Relaxed surfaces of CaSnSe2 (R-3m)

Miller indices refer to the conventional cell with roughly a = 4.2 Å, c = 20.7 Å. A slab's termination, or an adsorbate's site, needn't be the most stable one. Unless it was free, the lattice is the bulk crystal's, which may come from another functional.

A (0001) slab (4 Ca, 8 Se and 4 Sn atoms), relaxed in r2SCAN:
16
Lattice="4.235 0 0 0 7.3352 0 0 0 29.0191" pbc="T T F"
Sn 0 0.234 7.902
Se 2.117 6.255 9.231
Se 0 2.374 9.396
Ca 0 4.859 10.95
Ca 2.117 1.256 11.045
Se 2.117 3.753 12.667
Se 0 7.243 12.702
Sn 2.117 6.075 14.379
Sn 0 2.483 14.64
Se 2.117 1.315 16.317
Se 0 4.804 16.352
Ca 0 7.302 17.974
Ca 2.117 3.699 18.069
Se 2.117 6.184 19.623
Se 0 2.302 19.788
Sn 2.117 0.988 21.118

A (0001) slab (2 Ca, 4 Se and 2 Sn atoms), relaxed in r2SCAN with the first 4 atoms held:
8
Lattice="4.235 0 0 -2.1175 3.6676 0 0 0 27.2143" pbc="T T F"
Ca 2.117 1.223 11.01
Se 0 0 12.705
Sn 0 2.445 14.51
Se 2.117 1.223 16.314
Sn 0 0 7.607
Se 0 2.445 9.114
Ca 0 0 18.206
Se 0 2.445 19.682

A (10-14) slab (5 Ca, 10 Se and 5 Sn atoms), relaxed in r2SCAN:
20
Lattice="4.235 0 0 0 8.5386 0 0 0 27.1091" pbc="T T F"
Se 0 8.505 7.536
Sn 2.117 2.042 7.593
Se 0 4.41 7.589
Ca 2.117 6.432 7.656
Se 2.117 2.066 10.363
Sn 0 4.345 10.365
Ca 0 0 10.481
Se 2.117 6.438 10.523
Se 0 0.036 13.406
Ca 2.117 2.1 13.555
Sn 2.117 6.37 13.555
Se 0 4.164 13.703
Ca 0 4.201 16.628
Se 2.117 6.302 16.586
Se 2.117 2.135 16.746
Sn 0 8.394 16.744
Sn 2.117 2.158 19.516
Ca 2.117 6.307 19.453
Se 0 8.329 19.52
Se 0 4.234 19.573

A (10-17) slab (14 Ca, 28 Se and 14 Sn atoms), relaxed in r2SCAN:
56
Lattice="8.4699 0 0 -2.1175 11.0557 0 0 0 31.2741" pbc="T T F"
Sn -0.01 6.216 7.737
Se 6.48 4.458 8.149
Se 2.005 4.506 8.161
Ca 0.027 2.534 8.829
Ca 4.235 2.687 8.759
Se 2.219 0.631 9.276
Se 6.3 0.582 9.305
Sn 6.194 9.366 9.928
Sn 2.156 9.628 9.854
Se -0.029 7.304 10.364
Se 4.263 7.437 10.465
Ca 2.145 5.396 10.943
Ca 6.327 5.37 10.942
Se 4.243 3.371 11.535
Se -0.004 3.345 11.595
Sn 2.137 1.296 11.967
Sn 6.354 1.341 12.032
Se 2.101 10.142 12.581
Se 6.368 10.143 12.581
Ca 0.002 8.137 13.24
Ca 4.237 8.162 13.259
Se 2.115 6.14 13.837
Se 6.358 6.148 13.866
Sn 0.016 4.056 14.562
Sn 4.219 4.062 14.6
Se 6.354 1.995 15.22
Se 2.117 2.014 15.266
Ca 4.231 0.003 15.632
Ca -2.113 11.053 15.642
Se 0 9.042 16.008
Se 4.233 9.061 16.054
Sn 2.102 7 16.712
Sn 6.368 6.994 16.674
Se 0.002 4.916 17.437
Se 4.229 4.908 17.408
Ca 2.116 2.919 18.034
Ca 6.35 2.894 18.015
Se 0.016 0.914 18.693
Se 4.22 0.913 18.693
Sn 4.233 9.715 19.242
Sn -0.02 9.76 19.307
Se 2.121 7.711 19.679
Se 6.345 7.685 19.739
Ca -0.028 5.66 20.331
Ca 4.261 5.685 20.332
Se 6.325 3.619 20.81
Se 2.147 3.751 20.91
Sn 4.393 1.69 21.346
Sn -0.038 1.427 21.421
Se -0.102 10.425 21.998
Se 4.288 10.474 21.969
Ca 2.09 8.522 22.445
Ca 6.353 8.369 22.515
Se 0.112 6.55 23.113
Se 4.107 6.597 23.125
Sn 2.128 4.839 23.537

A (10-11) slab (8 Ca, 16 Se and 8 Sn atoms), relaxed in r2SCAN:
32
Lattice="7.4143 0 0 2.4189 8.1171 0 0 0 29.4715" pbc="T T F"
Sn 5.341 5.062 7.72
Se 6.3 2.644 8.461
Se 7.482 6.499 8.49
Ca 7.399 0.054 9.333
Ca 1.211 4.023 9.485
Se 3.696 5.567 9.961
Se 2.432 1.457 10.194
Sn 4.948 2.823 11.02
Sn 6.213 7.074 11.024
Se 6.24 0.341 11.919
Se 7.471 4.414 12.082
Ca 1.268 1.83 12.925
Ca 2.476 5.893 12.953
Se 3.626 3.345 13.873
Se 4.81 7.397 13.888
Sn 6.19 4.778 14.669
Sn 4.853 0.769 14.803
Se 7.417 2.202 15.598
Se 8.652 6.267 15.584
Ca 2.36 3.718 16.547
Ca 3.571 7.772 16.519
Se 3.571 1.133 17.39
Se 4.803 5.206 17.553
Sn 7.249 6.59 18.448
Sn 6.095 2.724 18.452
Se 8.61 4.09 19.277
Se 9.766 8.098 19.51
Ca 2.417 1.524 19.987
Ca 3.644 5.493 20.138
Se 4.743 2.903 21.011
Se 5.98 7.165 20.982
Sn 5.702 0.485 21.752
